Relaxed point defects in GeMg9In14S32 (R3m)

Each is one defect in a periodic cell, named by the atoms that it adds and removes. Nearby atoms may have rearranged, and its site needn't be the most stable one. Unless it was free, the lattice is the bulk crystal's, which may come from another functional.

S in place of one In atom (Ge3In41Mg27S97, charge +1), loosely relaxed in r2SCAN:
168
Lattice="11.429 6.5986 0 11.429 -6.5986 0 3.8097 -2.1995 -24.7816" pbc="T T T"
Mg 7.632 -4.402 -24.056
Mg 15.281 -4.419 -24.126
Mg 11.442 2.195 -24.056
S 13.176 -3.202 -23.375
S 15.254 -6.825 -23.344
S 9.718 -3.189 -23.346
S 17.351 -3.193 -23.342
S 20.777 -3.189 -23.33
S 11.435 -0.22 -23.348
S 19.05 -0.225 -23.338
S 13.531 3.414 -23.335
S 16.962 3.401 -23.329
S 7.635 -0.006 -23.13
S 15.254 0.007 -23.124
S 22.864 -0.012 -23.122
In 13.346 -7.7 -21.708
In 11.429 -4.391 -21.744
In 19.065 -4.401 -21.714
In 5.725 -1.11 -21.714
In 9.55 -1.113 -21.735
In 13.331 -1.098 -21.741
In 17.152 -1.104 -21.709
In 20.954 -1.104 -21.706
In 15.245 2.203 -21.704
S 17.241 -5.553 -20.261
S 9.62 -5.549 -20.256
S 13.249 -5.544 -20.265
S 3.818 -2.199 -20.305
S 11.451 -2.208 -20.323
S 19.052 -2.205 -20.306
S 7.633 -2.101 -20.255
S 15.238 -2.103 -20.264
S 9.448 1.041 -20.256
S 13.423 1.048 -20.255
S 22.865 -2.1 -20.247
S 17.066 1.049 -20.248
Mg 7.629 -4.399 -19.351
Mg 15.246 -4.403 -19.359
Mg 11.433 2.196 -19.35
In 11.435 -6.593 -18.598
In 7.632 -0.007 -18.602
In 15.237 -0.005 -18.601
Mg 3.813 -2.202 -17.805
Mg 11.437 -2.202 -17.823
Mg 19.053 -2.2 -17.805
S 13.229 -7.633 -17.039
S 11.433 -4.525 -17.04
S 19.055 -4.529 -17.046
S 5.83 -1.04 -17.044
S 9.424 -1.04 -17.041
S 13.447 -1.038 -17.039
S 17.035 -1.038 -17.041
S 21.067 -1.035 -17.038
S 15.24 2.068 -17.04
S 7.621 -4.4 -16.924
S 15.244 -4.401 -16.929
S 11.432 2.202 -16.923
In 9.526 -5.5 -15.477
In 13.338 -5.501 -15.478
In 17.147 -5.501 -15.488
In 7.621 -2.203 -15.482
In 15.244 -2.203 -15.478
In 22.86 -2.197 -15.479
In 9.527 1.1 -15.482
In 13.336 1.099 -15.476
In 17.145 1.097 -15.48
S 11.43 -6.599 -14.07
S 7.621 -0.003 -14.079
S 15.24 -0.002 -14.07
S 15.246 -6.482 -13.995
S 9.418 -3.363 -13.996
S 13.448 -3.367 -13.995
S 17.048 -3.365 -13.995
S 21.056 -3.356 -13.995
S 11.43 0.123 -13.994
S 19.046 0.115 -13.992
S 13.234 3.243 -13.995
S 17.243 3.237 -13.994
Mg 11.435 -2.205 -13.173
Mg 3.81 -2.199 -13.134
Mg 19.048 -2.201 -13.133
In 11.429 2.215 -12.352
In 19.034 2.192 -12.35
In 15.255 -4.409 -12.346
Mg 11.433 -6.601 -11.575
Mg 7.62 -0.001 -11.592
Mg 15.24 -0.004 -11.575
S 13.451 -5.446 -10.776
S 7.612 -2.325 -10.786
S 15.252 -2.33 -10.779
S 20.837 1.147 -10.782
S 5.615 1.156 -10.76
S 9.629 1.168 -10.786
S 13.233 1.176 -10.781
S 17.25 1.156 -10.762
S 11.433 4.276 -10.763
S 3.809 -2.199 -10.689
S 11.452 -2.214 -10.732
S 19.045 -2.197 -10.69
In 9.551 -3.306 -9.292
In 13.334 -3.301 -9.259
In 11.445 -0.023 -9.292
In 17.163 -3.291 -9.222
In 3.81 -0.025 -9.22
In 19.045 -0.028 -9.214
In 9.504 3.316 -9.232
In 13.357 3.314 -9.213
In 17.118 3.303 -9.231
S 11.424 2.181 -7.85
S 7.632 -4.391 -7.849
S 15.237 -4.4 -7.836
S 11.425 -4.291 -7.76
S 9.691 -1.2 -7.792
S 13.236 -1.153 -7.762
S 2.027 -1.169 -7.699
S 5.597 -1.178 -7.711
S 17.262 -1.176 -7.7
S 20.83 -1.176 -7.704
S 7.624 2.338 -7.709
S 15.242 2.341 -7.7
Mg 7.666 -0.029 -7.302
Mg 15.244 0.004 -7.07
Mg 22.855 -0.01 -7.069
Mg 11.52 -2.254 -6.348
Mg 19.039 -2.19 -6.187
Mg 15.225 4.401 -6.187
Mg 15.255 -4.406 -5.397
Mg 18.909 2.241 -5.445
Mg 11.324 2.302 -5.446
S 9.573 -3.011 -4.671
S 11.204 -0.185 -4.669
S 13.222 -3.234 -4.604
S 7.807 -0.101 -4.647
S 19.016 -0.036 -4.565
S 13.349 3.345 -4.563
S 11.391 -6.481 -4.505
S 17.272 -3.293 -4.527
S 3.87 -0.112 -4.531
S 15.114 -0.028 -4.507
S 9.398 3.41 -4.527
S 16.985 3.357 -4.527
S 9.469 -1.064 -3.768
In 1.892 -1.084 -3.186
In 17.123 -1.092 -3.185
In 20.919 -1.02 -3.14
In 15.154 2.188 -3.141
In 11.526 -4.342 -3.032
In 5.653 -1.194 -3.002
In 13.338 -1.216 -3.026
In 7.675 2.304 -3.001
S 11.432 -2.201 -1.724
S 19.03 -2.09 -1.662
S 15.136 4.362 -1.664
S 9.726 -5.557 -1.473
S 13.187 -5.639 -1.459
S 7.57 -1.994 -1.49
S 15.289 -2 -1.453
S 5.939 0.973 -1.518
S 9.328 1.044 -1.489
S 13.486 0.955 -1.474
S 16.915 0.992 -1.488
S 11.409 4.658 -1.484
Mg 7.583 -4.375 -0.757
Mg 15.279 -4.423 -0.76
Mg 11.394 2.225 -0.756
Ge 7.707 -0.043 -0.122
Ge 15.253 -0.001 -0.042
Ge 11.438 6.592 -0.04

Mg in place of one S atom (Ge3In42Mg28S95, charge +2), relaxed in r2SCAN:
168
Lattice="11.429 6.5986 0 11.429 -6.5986 0 3.8097 -2.1995 -24.7816" pbc="T T T"
Mg 20.741 -5.513 -24.76
Mg 19.026 2.196 -24.072
Mg 14.984 -4.175 -23.992
Mg 11.69 2.419 -23.963
S 15.345 -6.64 -23.413
S 17.287 -3.255 -23.377
S 20.773 -3.253 -23.384
S 5.542 -3.129 -23.352
S 19.03 -0.26 -23.369
S 12.972 -3.038 -23.344
S 7.592 0.085 -23.286
S 11.249 0.102 -23.251
S 13.656 3.571 -23.318
S 11.413 -6.578 -23.151
S 9.53 -3.201 -23.202
S 15.207 0.045 -23.167
In 13.313 -7.609 -21.68
In 19.013 -4.392 -21.679
In 11.305 -4.342 -21.711
In 5.656 -1.073 -21.684
In 9.505 -1.098 -21.671
In 17.104 -1.083 -21.74
In 13.262 -0.995 -21.71
In 20.921 -1.048 -21.7
In 15.283 2.244 -21.706
S 13.198 -5.481 -20.291
S 17.19 -5.529 -20.268
S 19.017 -2.182 -20.346
S 3.774 -2.143 -20.302
S 11.414 -2.145 -20.29
S 15.198 -2.067 -20.306
S 22.825 -2.086 -20.294
S 7.56 -2.038 -20.253
S 13.427 1.111 -20.266
S 17.056 1.071 -20.278
S 9.369 1.057 -20.234
S 21.012 1.057 -20.217
Mg 15.199 -4.355 -19.354
Mg 11.391 2.212 -19.363
Mg 7.593 -4.353 -19.35
In 11.408 -6.586 -18.574
In 7.58 0.022 -18.553
In 15.23 0.01 -18.589
Mg 3.799 -2.181 -17.781
Mg 11.411 -2.178 -17.776
Mg 19.035 -2.192 -17.811
S 13.209 -7.621 -17.059
S 13.441 -1.031 -17.05
S 17.024 -1.032 -17.061
S 15.238 2.083 -17.056
S 11.422 -4.512 -17.043
S 19.028 -4.508 -17.028
S 5.806 -1.026 -17.018
S 9.392 -1.027 -17.038
S 21.051 -1.04 -17.048
S 7.613 -4.388 -16.937
S 15.229 -4.392 -16.939
S 11.418 2.202 -16.945
In 13.332 -5.488 -15.472
In 17.126 -5.489 -15.455
In 7.616 -2.203 -15.46
In 15.235 -2.205 -15.475
In 22.853 -2.206 -15.48
In 9.522 1.105 -15.471
In 13.326 1.104 -15.485
In 17.145 1.105 -15.481
In 20.943 1.103 -15.481
S 7.613 0.003 -14.079
S 15.238 -0.001 -14.094
S 22.857 -0.002 -14.093
S 15.228 -6.483 -13.995
S 9.427 -3.361 -14.002
S 13.438 -3.358 -13.992
S 17.04 -3.351 -13.995
S 21.06 -3.362 -13.996
S 11.431 0.111 -14.013
S 19.047 0.109 -14.012
S 13.234 3.242 -14.015
S 17.247 3.233 -13.996
Mg 11.431 -2.201 -13.136
Mg 19.055 -2.205 -13.138
Mg 15.242 4.393 -13.142
In 11.441 2.184 -12.351
In 15.248 -4.404 -12.334
In 19.063 2.185 -12.349
Mg 11.457 -6.613 -11.592
Mg 7.636 -0.017 -11.578
Mg 15.26 -0.019 -11.589
S 13.467 -5.458 -10.773
S 7.647 -2.342 -10.784
S 15.268 -2.337 -10.767
S 5.629 1.147 -10.781
S 9.651 1.138 -10.785
S 13.247 1.137 -10.808
S 17.277 1.133 -10.787
S 20.873 1.141 -10.805
S 11.457 4.261 -10.792
S 3.845 -2.216 -10.706
S 11.461 -2.22 -10.699
S 19.069 -2.229 -10.698
In 9.572 -3.315 -9.255
In 19.084 -0.044 -9.26
In 13.386 3.276 -9.273
In 13.356 -3.314 -9.23
In 17.188 -3.322 -9.226
In 3.849 -0.04 -9.238
In 11.457 -0.044 -9.248
In 9.538 3.283 -9.25
In 17.161 3.276 -9.244
S 11.465 2.171 -7.869
S 19.095 2.16 -7.859
S 15.276 -4.431 -7.821
S 15.263 2.287 -7.764
S 11.462 -4.29 -7.739
S 5.629 -1.211 -7.726
S 9.682 -1.207 -7.725
S 13.242 -1.197 -7.727
S 17.314 -1.201 -7.713
S 20.87 -1.187 -7.747
S 7.662 2.306 -7.72
S 13.508 5.383 -7.733
Mg 22.915 -0.036 -7.185
Mg 7.654 -0.039 -7.14
Mg 15.278 -0.046 -7.133
Mg 19.096 -2.227 -6.253
Mg 15.276 4.33 -6.259
Mg 11.479 -2.256 -6.24
Mg 11.531 2.117 -5.463
Mg 15.34 -4.477 -5.391
Mg 19.182 2.106 -5.448
S 17.094 3.149 -4.694
S 11.624 -6.62 -4.598
S 11.446 -0.182 -4.601
S 13.497 3.259 -4.577
S 9.574 3.396 -4.649
S 17.361 -3.36 -4.511
S 9.703 -3.299 -4.548
S 13.337 -3.298 -4.546
S 3.957 -0.183 -4.508
S 19.151 -0.182 -4.503
S 15.311 -0.116 -4.528
S 7.633 -0.046 -4.505
In 5.83 -1.426 -3.315
In 13.34 -1.122 -3.258
In 21.169 -1.062 -3.31
In 7.922 2.179 -3.298
In 11.514 -4.455 -3.209
In 9.564 -1.159 -3.177
In 17.229 -1.199 -3.196
In 15.294 2.106 -3.195
In 13.468 5.391 -3.204
S 15.34 4.321 -1.706
S 11.597 -2.308 -1.577
S 7.66 -2.133 -1.599
S 9.498 0.978 -1.623
S 13.16 -5.661 -1.479
S 18.793 -2.522 -1.506
S 13.554 0.917 -1.52
S 16.984 0.87 -1.506
S 21.16 0.911 -1.516
S 11.451 4.602 -1.519
S 15.228 -2.07 -1.386
Mg 19.055 2.123 -0.812
Mg 11.484 2.185 -0.827
Mg 13.512 -3.533 -0.224
Ge 7.547 -0.012 -0.163
Ge 0.058 -0.004 -0.141
Ge 15.236 -0.021 -0.102

Mg in place of one S atom (Ge3In42Mg28S95, charge +4), loosely relaxed in r2SCAN:
168
Lattice="11.429 6.5986 0 11.429 -6.5986 0 3.8097 -2.1995 -24.7816" pbc="T T T"
Ge 15.244 4.377 -24.769
Mg 15.238 -4.402 -23.962
Mg 11.419 2.173 -24.012
Mg 19.065 2.169 -24.012
S 13.526 3.393 -23.359
S 16.96 3.393 -23.356
S 15.244 -6.841 -23.349
S 9.711 -3.195 -23.337
S 13.136 -3.182 -23.341
S 17.342 -3.186 -23.339
S 20.766 -3.202 -23.337
S 11.417 -0.234 -23.339
S 19.058 -0.24 -23.341
S 7.609 -0.012 -23.122
S 15.239 -0.003 -23.129
S 22.872 -0.012 -23.13
In 11.43 -4.395 -21.706
In 19.047 -4.399 -21.698
In 5.719 -1.109 -21.685
In 9.523 -1.109 -21.689
In 13.327 -1.107 -21.696
In 17.149 -1.111 -21.695
In 20.955 -1.114 -21.701
In 24.766 -1.107 -21.697
In 15.242 2.186 -21.694
S 13.259 -5.547 -20.269
S 11.427 -2.201 -20.302
S 19.05 -2.204 -20.302
S 22.864 -2.11 -20.259
S 13.418 1.047 -20.251
S 17.061 1.045 -20.252
S 21.039 1.046 -20.267
S 15.242 4.387 -20.316
S 17.224 -5.55 -20.25
S 7.616 -2.102 -20.237
S 15.237 -2.097 -20.244
S 9.435 1.047 -20.248
Mg 15.238 -4.395 -19.339
Mg 11.426 2.195 -19.34
Mg 19.053 2.193 -19.344
In 11.432 -6.595 -18.607
In 7.617 0.013 -18.569
In 15.238 0.004 -18.571
Mg 3.827 -2.198 -17.805
Mg 11.428 -2.179 -17.802
Mg 19.035 -2.197 -17.801
S 13.239 -7.629 -17.061
S 11.431 -4.512 -17.064
S 21.054 -1.03 -17.06
S 19.053 -4.516 -17.008
S 5.82 -1.014 -17.008
S 9.415 -1.026 -17.011
S 13.443 -1.029 -17.01
S 17.038 -1.017 -17.009
S 15.233 2.081 -17.017
S 7.603 -4.38 -16.917
S 15.258 -4.377 -16.913
S 11.43 2.194 -16.91
In 9.504 -5.475 -15.535
In 13.36 -5.476 -15.532
In 7.62 -2.184 -15.468
In 15.242 -2.184 -15.464
In 22.86 -2.21 -15.529
In 9.526 1.111 -15.457
In 13.334 1.11 -15.46
In 17.14 1.117 -15.456
In 17.147 -5.478 -15.449
S 11.432 -6.588 -14.192
S 15.235 0.013 -14.051
S 15.219 -6.445 -13.953
S 9.427 -3.363 -13.973
S 13.431 -3.363 -13.971
S 5.812 -3.33 -13.978
S 17.049 -3.326 -13.971
S 21.071 -3.331 -13.96
S 7.623 0.014 -14.05
S 11.43 0.137 -13.961
S 19.067 0.155 -13.957
S 13.217 3.267 -13.962
Mg 3.805 -2.172 -13.14
Mg 11.428 -2.185 -13.149
Mg 19.055 -2.168 -13.137
In 7.622 -4.358 -12.368
In 15.234 -4.354 -12.366
In 11.428 2.22 -12.353
Mg 22.857 -0.019 -11.825
Mg 7.633 0.014 -11.576
Mg 15.218 0.014 -11.578
S 7.646 -2.319 -10.751
S 5.614 1.219 -10.785
S 17.238 1.219 -10.789
S 9.527 -5.5 -10.677
S 13.328 -5.5 -10.673
S 15.209 -2.318 -10.749
S 11.424 -2.188 -10.698
S 3.813 -2.145 -10.67
S 19.04 -2.144 -10.667
S 9.65 1.199 -10.726
S 13.203 1.2 -10.726
S 11.427 4.369 -10.687
In 3.883 0.04 -9.278
In 18.968 0.043 -9.28
In 5.711 -3.252 -9.211
In 17.14 -3.251 -9.208
In 9.55 -3.236 -9.2
In 13.3 -3.234 -9.196
In 11.426 -0.041 -9.248
In 9.464 3.329 -9.246
In 13.388 3.33 -9.246
Mg 11.426 -6.412 -8.803
S 7.626 -4.392 -7.832
S 15.223 -4.391 -7.831
S 11.426 -4.245 -7.718
S 5.558 -1.121 -7.705
S 9.662 -1.126 -7.686
S 13.189 -1.125 -7.682
S 17.297 -1.118 -7.704
S 20.975 -1.096 -7.693
S 11.426 2.3 -7.684
S 7.632 2.401 -7.7
S 15.221 2.399 -7.703
S 13.303 5.502 -7.689
Mg 7.617 0.04 -7.112
Mg 15.236 0.04 -7.112
Mg 11.423 4.496 -6.499
Mg 3.804 -2.161 -6.196
Mg 11.424 -2.249 -6.173
Mg 19.051 -2.159 -6.193
Mg 15.225 -4.448 -5.391
Mg 19.065 2.15 -5.392
Mg 11.43 1.93 -5.237
S 17.257 -3.269 -4.596
S 7.639 -0.012 -4.556
S 15.223 -0.01 -4.556
S 17.031 3.33 -4.599
S 9.597 3.498 -4.622
S 13.262 3.498 -4.623
S 9.642 -3.344 -4.497
S 13.217 -3.343 -4.501
S 11.429 -0.275 -4.502
S 3.74 -0.15 -4.512
S 19.124 -0.15 -4.509
In 5.743 -1.138 -3.185
In 17.12 -1.136 -3.184
In 7.559 2.138 -3.168
In 15.303 2.142 -3.167
In 9.489 -1.151 -3.115
In 13.373 -1.15 -3.12
In 11.432 -4.188 -2.913
In 20.768 -1.225 -2.896
In 13.53 5.372 -2.898
S 18.948 -2.322 -1.644
S 11.431 -2.107 -1.573
S 15.348 4.275 -1.642
S 13.114 -5.65 -1.521
S 7.622 -1.992 -1.478
S 15.238 -1.994 -1.478
S 5.874 0.927 -1.49
S 16.985 0.928 -1.492
S 21.182 0.949 -1.519
S 9.305 1.002 -1.517
S 13.557 1.001 -1.518
S 11.433 4.624 -1.518
Mg 11.432 2.137 -0.755
Mg 19.037 2.189 -0.754
Mg 15.255 -4.409 -0.748
Ge 7.6 0 -0.034
Ge 15.256 -0.006 -0.035

Mg in place of one Ge atom (Ge2In42Mg28S96, charge -2), relaxed in r2SCAN:
168
Lattice="11.429 6.5986 0 11.429 -6.5986 0 3.8097 -2.1995 -24.7816" pbc="T T T"
Mg 7.612 -4.392 -24.07
Mg 15.238 -4.407 -24.071
Mg 11.437 2.208 -24.071
S 9.715 -3.187 -23.341
S 13.145 -3.188 -23.341
S 17.331 -3.186 -23.341
S 20.762 -3.188 -23.341
S 11.426 -0.217 -23.343
S 19.048 -0.218 -23.344
S 15.239 -6.702 -23.236
S 5.625 -3.245 -23.234
S 13.424 3.354 -23.235
S 11.414 -6.588 -23.144
S 7.633 0.01 -23.143
S 15.238 -0.013 -23.142
In 13.36 -7.712 -21.777
In 5.687 -1.114 -21.773
In 15.238 2.235 -21.775
In 11.431 -4.397 -21.743
In 19.045 -4.396 -21.742
In 9.523 -1.098 -21.744
In 13.33 -1.096 -21.743
In 17.144 -1.095 -21.744
In 20.953 -1.1 -21.744
S 9.594 -5.539 -20.257
S 3.808 -2.198 -20.281
S 11.429 -2.199 -20.316
S 19.049 -2.198 -20.317
S 15.236 -2.115 -20.258
S 9.455 1.063 -20.258
S 13.219 -5.554 -20.234
S 17.258 -5.554 -20.232
S 7.628 -2.071 -20.232
S 22.848 -2.071 -20.233
S 13.441 1.029 -20.231
S 17.036 1.032 -20.233
Mg 7.596 -4.385 -19.386
Mg 15.238 -4.423 -19.387
Mg 11.452 2.214 -19.385
In 11.419 -6.592 -18.625
In 7.631 0.006 -18.624
In 15.24 -0.01 -18.622
Mg 3.811 -2.198 -17.826
Mg 11.43 -2.198 -17.837
Mg 19.049 -2.199 -17.838
S 13.223 -7.633 -17.032
S 11.423 -4.522 -17.034
S 19.056 -4.522 -17.033
S 5.829 -1.034 -17.03
S 9.424 -1.031 -17.032
S 13.444 -1.043 -17.033
S 17.036 -1.044 -17.032
S 21.056 -1.031 -17.033
S 15.241 2.071 -17.032
S 7.617 -4.397 -16.937
S 15.241 -4.402 -16.937
S 11.435 2.201 -16.936
In 9.521 -5.496 -15.486
In 13.337 -5.501 -15.49
In 17.145 -5.501 -15.487
In 7.621 -2.2 -15.488
In 15.239 -2.204 -15.486
In 22.861 -2.199 -15.49
In 9.53 1.102 -15.484
In 13.339 1.1 -15.487
In 17.144 1.099 -15.488
S 11.429 -6.598 -14.074
S 7.622 -0.001 -14.07
S 15.242 -0.004 -14.07
S 15.239 -6.482 -13.996
S 5.821 -3.361 -13.995
S 9.42 -3.358 -13.996
S 13.437 -3.363 -14
S 17.04 -3.362 -13.998
S 21.06 -3.357 -13.998
S 11.433 0.122 -13.996
S 19.046 0.12 -13.996
S 13.232 3.24 -13.998
Mg 3.811 -2.202 -13.133
Mg 11.43 -2.199 -13.136
Mg 19.049 -2.2 -13.135
In 7.619 -4.399 -12.331
In 15.237 -4.402 -12.334
In 11.431 2.203 -12.333
Mg 11.43 -6.598 -11.57
Mg 7.619 0 -11.567
Mg 15.238 0 -11.567
S 9.418 -5.437 -10.785
S 13.441 -5.438 -10.782
S 7.622 -2.323 -10.783
S 15.237 -2.325 -10.785
S 5.605 1.159 -10.783
S 9.631 1.164 -10.784
S 13.229 1.165 -10.782
S 17.251 1.16 -10.781
S 11.43 4.277 -10.784
S 3.81 -2.2 -10.703
S 11.427 -2.197 -10.706
S 19.046 -2.2 -10.704
In 5.7 -3.292 -9.217
In 9.542 -3.292 -9.215
In 13.314 -3.29 -9.215
In 17.157 -3.293 -9.219
In 3.808 -0.023 -9.213
In 11.429 -0.017 -9.219
In 19.049 -0.02 -9.215
In 9.507 3.309 -9.214
In 13.351 3.31 -9.213
S 15.233 -4.402 -7.84
S 11.427 2.201 -7.839
S 19.049 2.197 -7.838
S 11.429 -4.264 -7.741
S 5.603 -1.173 -7.737
S 9.641 -1.163 -7.739
S 13.216 -1.162 -7.738
S 17.255 -1.172 -7.74
S 20.835 -1.169 -7.742
S 7.614 2.332 -7.737
S 15.244 2.332 -7.736
S 13.45 5.43 -7.739
Mg 11.427 -6.599 -7.038
Mg 7.62 -0.001 -7.041
Mg 15.238 -0.001 -7.042
Mg 3.817 -2.204 -6.182
Mg 11.428 -2.193 -6.182
Mg 19.041 -2.203 -6.182
Mg 7.65 -4.417 -5.367
Mg 15.208 -4.416 -5.369
Mg 11.428 2.235 -5.368
S 5.65 -3.26 -4.57
S 17.208 -3.261 -4.571
S 9.639 -3.233 -4.598
S 13.218 -3.234 -4.599
S 3.809 -0.133 -4.601
S 11.429 -0.076 -4.573
S 19.048 -0.134 -4.599
S 9.409 3.367 -4.599
S 13.448 3.366 -4.6
S 11.431 -6.598 -4.549
S 7.619 0 -4.521
S 15.237 0.001 -4.521
In 5.688 -1.105 -3.173
In 9.541 -1.12 -3.175
In 13.317 -1.119 -3.176
In 17.167 -1.104 -3.175
In 7.628 2.223 -3.175
In 15.23 2.226 -3.174
In 11.428 -4.419 -3.11
In 1.887 -1.09 -3.117
In 20.971 -1.089 -3.11
S 3.832 -2.213 -1.691
S 11.429 -2.177 -1.692
S 19.027 -2.212 -1.692
S 13.235 -5.557 -1.575
S 21.052 1.041 -1.57
S 11.429 4.516 -1.574
S 7.617 -1.966 -1.482
S 15.239 -1.967 -1.482
S 5.917 0.984 -1.484
S 9.325 0.981 -1.484
S 13.533 0.982 -1.484
S 16.94 0.986 -1.484
Mg 7.631 -4.406 -0.816
Mg 15.227 -4.406 -0.816
Mg 11.429 2.215 -0.816
Mg 11.434 -6.597 -0.066
Ge 7.621 0.002 -0.094
Ge 15.237 0.001 -0.095

Ge in place of one S atom (Ge4In42Mg27S95, charge -2), loosely relaxed in r2SCAN:
168
Lattice="11.429 6.5986 0 11.429 -6.5986 0 3.8097 -2.1995 -24.7816" pbc="T T T"
Mg 15.152 -4.521 -24.079
Mg 11.478 2.113 -24.084
Mg 19.018 2.174 -24.037
S 15.105 -6.912 -23.471
S 9.736 -3.292 -23.358
S 11.478 -0.27 -23.356
S 13.535 3.308 -23.35
S 13.178 -3.209 -23.338
S 5.564 -3.138 -23.331
S 20.982 -3.269 -23.184
S 19.006 -0.136 -23.188
S 7.822 -0.036 -23.224
S 15.315 -0.063 -23.127
S 22.879 -0.039 -23.142
S 16.981 -3.715 -22.652
In 11.477 -4.433 -21.756
In 9.567 -1.223 -21.784
In 5.707 -0.932 -21.834
In 15.357 2.196 -21.754
In 17.18 -1.226 -21.662
In 24.771 -1.193 -21.737
In 13.353 -1.066 -21.742
In 20.933 -1.048 -21.748
In 19.457 -4.506 -21.621
Ge 17.05 -5.195 -20.636
S 13.248 -5.576 -20.262
S 11.479 -2.243 -20.326
S 19.145 -2.181 -20.254
S 7.635 -2.03 -20.258
S 13.473 1.12 -20.289
S 15.233 4.371 -20.323
S 9.638 -5.501 -20.236
S 22.853 -2.039 -20.208
S 9.75 0.9 -20.179
S 17.096 1.037 -20.216
S 15.17 -1.954 -20.136
Mg 7.634 -4.336 -19.398
Mg 15.047 -4.228 -19.302
Mg 11.561 2.291 -19.344
In 7.764 0.083 -18.698
In 11.434 -6.542 -18.62
In 15.228 0.125 -18.6
Mg 3.803 -2.116 -17.871
Mg 11.434 -2.133 -17.846
Mg 19.047 -2.109 -17.812
S 5.835 -0.904 -17.158
S 19.06 -4.463 -17.084
S 13.228 -7.568 -17.012
S 11.436 -4.457 -17.032
S 9.429 -0.99 -17.013
S 17.021 -0.971 -17.008
S 21.064 -0.957 -17.012
S 13.42 -0.942 -17.013
S 15.229 2.168 -17.011
S 7.608 -4.33 -16.948
S 15.2 -4.312 -16.893
S 11.434 2.277 -16.911
In 9.516 -5.418 -15.492
In 13.322 -5.434 -15.46
In 17.138 -5.43 -15.532
In 7.594 -2.133 -15.531
In 15.214 -2.122 -15.465
In 22.855 -2.13 -15.471
In 9.52 1.162 -15.494
In 13.322 1.173 -15.461
In 17.142 1.162 -15.49
S 11.415 -6.53 -14.061
S 7.595 0.058 -14.105
S 15.233 0.071 -14.059
S 15.248 -6.432 -14.011
S 5.806 -3.281 -14.024
S 9.4 -3.288 -14.005
S 13.427 -3.299 -13.966
S 17.036 -3.307 -14.007
S 21.041 -3.305 -13.997
S 11.41 0.177 -13.988
S 19.04 0.18 -13.999
S 13.213 3.301 -13.968
Mg 3.8 -2.144 -13.132
Mg 11.41 -2.147 -13.132
Mg 19.034 -2.142 -13.14
In 7.609 -4.345 -12.353
In 15.244 -4.367 -12.342
In 11.407 2.24 -12.329
Mg 11.417 -6.568 -11.562
Mg 7.607 0.029 -11.594
Mg 15.226 0.028 -11.561
S 9.397 -5.412 -10.799
S 13.442 -5.424 -10.794
S 7.606 -2.291 -10.786
S 15.232 -2.301 -10.784
S 5.598 1.177 -10.789
S 9.617 1.178 -10.789
S 13.209 1.182 -10.786
S 17.244 1.191 -10.8
S 11.416 4.304 -10.771
S 3.797 -2.185 -10.7
S 11.413 -2.183 -10.704
S 19.037 -2.182 -10.708
In 5.686 -3.282 -9.221
In 9.525 -3.283 -9.225
In 13.307 -3.287 -9.228
In 17.148 -3.284 -9.224
In 3.8 -0.011 -9.218
In 11.419 -0.009 -9.221
In 19.034 -0.005 -9.231
In 9.497 3.316 -9.22
In 13.338 3.314 -9.213
S 15.226 -4.398 -7.845
S 11.415 -4.278 -7.759
S 17.252 -1.166 -7.75
S 11.417 2.201 -7.839
S 19.033 2.204 -7.843
S 7.611 2.324 -7.755
S 2.021 -1.167 -7.732
S 5.583 -1.169 -7.73
S 9.633 -1.172 -7.743
S 13.204 -1.172 -7.747
S 20.82 -1.165 -7.743
S 15.23 2.328 -7.746
Mg 7.612 -0.011 -7.051
Mg 22.849 -0.012 -7.052
Mg 15.226 -0.009 -7.049
Mg 11.416 -2.231 -6.199
Mg 19.038 -2.222 -6.203
Mg 15.235 4.379 -6.176
Mg 15.228 -4.434 -5.378
Mg 11.443 2.147 -5.373
Mg 19.023 2.148 -5.377
S 9.604 -3.304 -4.596
S 13.214 -3.288 -4.62
S 17.256 -3.305 -4.629
S 11.429 -0.171 -4.609
S 19.023 -0.168 -4.598
S 3.815 -0.139 -4.559
S 9.431 3.295 -4.603
S 13.432 3.329 -4.599
S 17.025 3.295 -4.57
S 7.624 -0.066 -4.536
S 22.858 -0.056 -4.539
S 15.236 -0.041 -4.544
In 11.429 -4.439 -3.183
In 5.71 -1.182 -3.152
In 9.553 -1.165 -3.178
In 13.334 -1.158 -3.157
In 17.13 -1.187 -3.165
In 20.925 -1.168 -3.194
In 7.617 2.149 -3.187
In 13.348 5.443 -3.153
In 15.194 2.149 -3.131
S 11.424 -2.265 -1.698
S 19.053 -2.279 -1.712
S 15.236 4.35 -1.673
S 15.243 -2.164 -1.62
S 21.093 0.903 -1.554
S 13.417 0.963 -1.579
S 13.123 -5.66 -1.509
S 7.646 -2.061 -1.499
S 5.933 0.904 -1.512
S 9.354 0.928 -1.508
S 16.977 0.939 -1.521
S 11.423 4.555 -1.497
Mg 15.269 -4.486 -0.851
Mg 11.433 2.142 -0.792
Mg 19.032 2.122 -0.798
Ge 7.66 -0.067 -0.094
Ge 15.291 -0.083 -0.071
Ge 22.796 -0.053 -0.111
